Relaxed structures: Fm-3m MgO(100) on I-4 ZnIn2Se4(100)

8 cells of MgO(100) on 1 of ZnIn2Se4(100), with [011] along [010]; the film is strained by −2.4% and −3.6% in the plane and +2.0% along its normal. The learned potential PET-MAD placed the film on the substrate, for up to three pairs of terminations. DFT then relaxed up to 6 Å on each side of the interface, with the rest of the substrate held and the rest of the film rigid, and the same atoms of each slab alone.

The interface (16 In, 72 Mg, 72 O, 32 Se and 8 Zn atoms), relaxed in r2SCAN+rVV10:
200
Lattice="5.7044 0 0 0 11.5475 0 0 0 57.6" pbc="T T F"
Se 1.536 7.035 7.215
Se 4.326 10.201 7.166
In 0.022 8.534 8.531
Zn 2.514 6.176 9.124
In 3.219 11.057 9.214
Se 1.354 4.264 10.09
Se 4.468 1.53 10.212
Se 4.177 7.357 10.363
Se 1.326 9.952 10.461
Zn 0.011 0.024 11.748
In 2.836 2.9 11.731
In 5.69 5.774 11.734
Se 4.202 10.03 12.961
Se 1.624 7.292 13.083
Se 1.229 1.518 13.235
Se 4.354 4.256 13.356
In 2.852 0 14.585
Zn 2.852 5.774 14.585
In 0 8.661 14.585
Se 1.35 4.256 15.813
Se 4.476 1.518 15.935
Se 4.081 7.292 16.087
Se 1.502 10.03 16.208
Zn 0 0 17.437
In 2.852 2.887 17.437
In 0 5.774 17.437
Se 4.202 10.03 18.666
Se 1.624 7.292 18.787
Se 1.229 1.518 18.939
Se 4.354 4.256 19.061
In 2.852 0 20.289
Zn 2.852 5.774 20.289
In 0 8.661 20.289
Se 1.35 4.256 21.518
Se 4.476 1.518 21.639
Se 4.081 7.292 21.791
Se 1.502 10.03 21.913
Zn 0 0 23.141
In 2.852 2.887 23.141
In 0 5.774 23.141
Se 4.202 10.03 24.37
Se 1.624 7.292 24.491
Se 1.22 1.506 24.637
Se 4.353 4.273 24.762
Zn 2.842 5.811 25.988
In 0.001 8.658 25.984
In 2.848 11.53 25.983
Se 1.518 4.144 27.198
Se 4.358 1.593 27.32
Se 4.104 7.301 27.522
Se 1.496 10.01 27.633
Zn 0.298 0.369 28.524
In 5.374 5.256 28.48
In 2.812 2.751 29.167
Se 1.228 1.291 30.431
Se 4.048 4.571 30.47
O 0.168 8.504 33.348
Mg 1.594 1.286 33.376
Mg 4.449 1.289 33.398
O 0.169 2.732 33.408
O 3.021 2.733 33.353
Mg 1.591 4.171 33.408
Mg 4.455 4.168 33.392
O 0.172 5.623 33.361
O 3.019 5.618 33.378
Mg 1.595 7.063 33.404
Mg 4.446 7.061 33.401
O 3.021 8.503 33.353
Mg 4.445 9.948 33.401
Mg 1.596 9.952 33.392
O 0.165 11.386 33.364
O 3.025 11.389 33.376
O 1.596 1.285 35.532
O 4.445 1.286 35.533
Mg 0.169 2.728 35.521
Mg 3.02 2.729 35.522
O 1.596 4.176 35.534
O 4.446 4.176 35.533
Mg 0.168 5.617 35.524
Mg 3.021 5.617 35.525
O 1.594 7.063 35.529
O 4.447 7.063 35.527
Mg 0.169 8.506 35.523
Mg 3.02 8.505 35.523
O 1.593 9.945 35.527
O 4.447 9.945 35.529
Mg 0.169 11.393 35.519
Mg 3.02 11.392 35.518
Mg 1.594 1.287 37.665
Mg 4.446 1.287 37.666
O 0.168 2.73 37.67
O 3.02 2.731 37.67
Mg 1.594 4.173 37.667
Mg 4.446 4.173 37.666
O 0.168 5.618 37.669
O 3.02 5.619 37.669
Mg 1.594 7.061 37.668
Mg 4.446 7.061 37.668
O 0.168 8.504 37.668
O 3.02 8.504 37.668
Mg 1.594 9.948 37.666
Mg 4.446 9.948 37.666
O 0.168 11.39 37.668
O 3.02 11.39 37.669
O 1.594 1.287 39.809
O 4.446 1.287 39.809
Mg 0.168 2.731 39.809
Mg 3.02 2.731 39.809
O 1.594 4.174 39.809
O 4.446 4.174 39.809
Mg 0.168 5.617 39.809
Mg 3.02 5.617 39.809
O 1.594 7.061 39.809
O 4.446 7.061 39.809
Mg 0.168 8.504 39.809
Mg 3.02 8.504 39.809
O 1.594 9.948 39.809
O 4.446 9.948 39.809
Mg 0.168 11.391 39.809
Mg 3.02 11.391 39.809
Mg 1.594 1.287 41.943
Mg 4.446 1.287 41.943
O 0.168 2.731 41.943
O 3.02 2.731 41.943
Mg 1.594 4.174 41.943
Mg 4.446 4.174 41.943
O 0.168 5.617 41.943
O 3.02 5.617 41.943
Mg 1.594 7.061 41.943
Mg 4.446 7.061 41.943
O 0.168 8.504 41.943
O 3.02 8.504 41.943
Mg 1.594 9.948 41.943
Mg 4.446 9.948 41.943
O 0.168 11.391 41.943
O 3.02 11.391 41.943
O 1.594 1.287 44.076
O 4.446 1.287 44.076
Mg 0.168 2.731 44.076
Mg 3.02 2.731 44.076
O 1.594 4.174 44.076
O 4.446 4.174 44.076
Mg 0.168 5.617 44.076
Mg 3.02 5.617 44.076
O 1.594 7.061 44.076
O 4.446 7.061 44.076
Mg 0.168 8.504 44.076
Mg 3.02 8.504 44.076
O 1.594 9.948 44.076
O 4.446 9.948 44.076
Mg 0.168 11.391 44.076
Mg 3.02 11.391 44.076
Mg 1.593 1.287 46.214
Mg 4.445 1.287 46.214
O 0.167 2.73 46.193
O 3.019 2.73 46.193
Mg 1.593 4.174 46.214
Mg 4.445 4.174 46.214
O 0.167 5.617 46.193
O 3.019 5.617 46.193
Mg 1.593 7.061 46.214
Mg 4.445 7.061 46.214
O 0.167 8.504 46.193
O 3.019 8.504 46.193
Mg 1.593 9.947 46.214
Mg 4.445 9.947 46.214
O 0.167 11.391 46.193
O 3.019 11.391 46.193
O 1.591 1.287 48.323
O 4.444 1.287 48.323
Mg 0.166 2.73 48.342
Mg 3.018 2.73 48.342
O 1.591 4.173 48.323
O 4.444 4.173 48.323
Mg 0.166 5.617 48.342
Mg 3.018 5.617 48.342
O 1.591 7.06 48.323
O 4.444 7.06 48.323
Mg 0.166 8.504 48.342
Mg 3.018 8.504 48.342
O 1.591 9.947 48.323
O 4.444 9.947 48.323
Mg 0.166 11.391 48.342
Mg 3.018 11.391 48.342
Mg 1.591 1.287 50.469
Mg 4.444 1.287 50.469
O 0.166 2.73 50.479
O 3.018 2.73 50.479
Mg 1.591 4.174 50.469
Mg 4.444 4.174 50.469
O 0.166 5.617 50.479
O 3.018 5.617 50.479
Mg 1.591 7.061 50.469
Mg 4.444 7.061 50.469
O 0.166 8.504 50.479
O 3.018 8.504 50.479
Mg 1.591 9.947 50.469
Mg 4.444 9.947 50.469
O 0.166 11.391 50.479
O 3.018 11.391 50.479

The strained slab of Fm-3m MgO(100) alone (72 Mg and 72 O atoms), relaxed in r2SCAN+rVV10:
144
Lattice="5.7044 0 0 0 11.5475 0 0 0 30.24" pbc="T T F"
O 0.164 2.73 6.54
O 3.016 2.73 6.54
O 0.164 5.617 6.54
O 3.016 5.617 6.54
O 0.164 8.504 6.54
O 3.016 8.504 6.54
O 0.164 11.391 6.54
O 3.016 11.391 6.54
Mg 1.59 1.286 6.577
Mg 4.443 1.286 6.577
Mg 1.59 4.173 6.577
Mg 4.443 4.173 6.577
Mg 1.59 7.06 6.577
Mg 4.443 7.06 6.577
Mg 1.59 9.947 6.577
Mg 4.443 9.947 6.577
O 1.59 1.286 8.707
O 4.443 1.286 8.707
Mg 0.164 2.73 8.7
Mg 3.017 2.73 8.7
O 1.59 4.173 8.707
O 4.443 4.173 8.707
Mg 0.164 5.617 8.7
Mg 3.017 5.617 8.7
O 1.59 7.06 8.707
O 4.443 7.06 8.707
Mg 0.164 8.504 8.7
Mg 3.017 8.504 8.7
O 1.59 9.947 8.707
O 4.443 9.947 8.707
Mg 0.164 11.391 8.7
Mg 3.017 11.391 8.7
Mg 1.591 1.286 10.845
Mg 4.443 1.286 10.845
O 0.165 2.73 10.845
O 3.017 2.73 10.845
Mg 1.591 4.173 10.845
Mg 4.443 4.173 10.845
O 0.165 5.617 10.845
O 3.017 5.617 10.845
Mg 1.591 7.06 10.845
Mg 4.443 7.06 10.845
O 0.165 8.504 10.845
O 3.017 8.504 10.845
Mg 1.591 9.947 10.845
Mg 4.443 9.947 10.845
O 0.165 11.391 10.845
O 3.017 11.391 10.845
O 1.591 1.286 12.986
O 4.443 1.286 12.986
Mg 0.165 2.73 12.986
Mg 3.017 2.73 12.986
O 1.591 4.173 12.986
O 4.443 4.173 12.986
Mg 0.165 5.617 12.986
Mg 3.017 5.617 12.986
O 1.591 7.06 12.986
O 4.443 7.06 12.986
Mg 0.165 8.504 12.986
Mg 3.017 8.504 12.986
O 1.591 9.947 12.986
O 4.443 9.947 12.986
Mg 0.165 11.39 12.986
Mg 3.017 11.39 12.986
Mg 1.591 1.286 15.12
Mg 4.443 1.286 15.12
O 0.165 2.73 15.12
O 3.017 2.73 15.12
Mg 1.591 4.173 15.12
Mg 4.443 4.173 15.12
O 0.165 5.617 15.12
O 3.017 5.617 15.12
Mg 1.591 7.06 15.12
Mg 4.443 7.06 15.12
O 0.165 8.504 15.12
O 3.017 8.504 15.12
Mg 1.591 9.947 15.12
Mg 4.443 9.947 15.12
O 0.165 11.39 15.12
O 3.017 11.39 15.12
O 1.591 1.286 17.253
O 4.443 1.286 17.253
Mg 0.165 2.73 17.253
Mg 3.017 2.73 17.253
O 1.591 4.173 17.253
O 4.443 4.173 17.253
Mg 0.165 5.617 17.253
Mg 3.017 5.617 17.253
O 1.591 7.06 17.253
O 4.443 7.06 17.253
Mg 0.165 8.504 17.253
Mg 3.017 8.504 17.253
O 1.591 9.947 17.253
O 4.443 9.947 17.253
Mg 0.165 11.39 17.253
Mg 3.017 11.39 17.253
Mg 1.589 1.286 19.391
Mg 4.442 1.286 19.391
O 0.163 2.73 19.37
O 3.015 2.73 19.37
Mg 1.589 4.173 19.391
Mg 4.442 4.173 19.391
O 0.163 5.617 19.37
O 3.015 5.617 19.37
Mg 1.589 7.06 19.391
Mg 4.442 7.06 19.391
O 0.163 8.503 19.37
O 3.015 8.503 19.37
Mg 1.589 9.947 19.391
Mg 4.442 9.947 19.391
O 0.163 11.39 19.37
O 3.015 11.39 19.37
O 1.588 1.286 21.5
O 4.44 1.286 21.5
Mg 0.162 2.729 21.519
Mg 3.014 2.729 21.519
O 1.588 4.173 21.5
O 4.44 4.173 21.5
Mg 0.162 5.616 21.519
Mg 3.014 5.616 21.519
O 1.588 7.06 21.5
O 4.44 7.06 21.5
Mg 0.162 8.503 21.519
Mg 3.014 8.503 21.519
O 1.588 9.947 21.5
O 4.44 9.947 21.5
Mg 0.162 11.39 21.519
Mg 3.014 11.39 21.519
Mg 1.588 1.286 23.646
Mg 4.44 1.286 23.646
Mg 1.588 4.173 23.646
Mg 4.44 4.173 23.646
Mg 1.588 7.06 23.646
Mg 4.44 7.06 23.646
Mg 1.588 9.947 23.646
Mg 4.44 9.947 23.646
O 0.162 2.73 23.656
O 3.014 2.73 23.656
O 0.162 5.617 23.656
O 3.014 5.617 23.656
O 0.162 8.503 23.656
O 3.014 8.503 23.656
O 0.162 11.39 23.656
O 3.014 11.39 23.656
